Relaxed crystal structures

CsAuTe (P63/mmc), relaxed in r2SCAN+rVV10:
{"group": "P6_3/mmc", "cell": {"a": 4.728, "c": 11.072}, "sites": [["Cs", "2a", 0, 0, 0], ["Au", "2d", "1/3", "2/3", 0.75], ["Te", "2c", "1/3", "2/3", 0.25]]}

AcAsTe (Pnma), relaxed in r2SCAN:
{"group": "Pnma", "cell": {"a": 8.218, "b": 4.303, "c": 10.713}, "sites": [["Ac", "4c", 0.2213, 0.25, 0.3449], ["As", "4c", 0.0837, 0.25, 0.0375], ["Te", "4c", 0.0941, 0.25, 0.651]]}
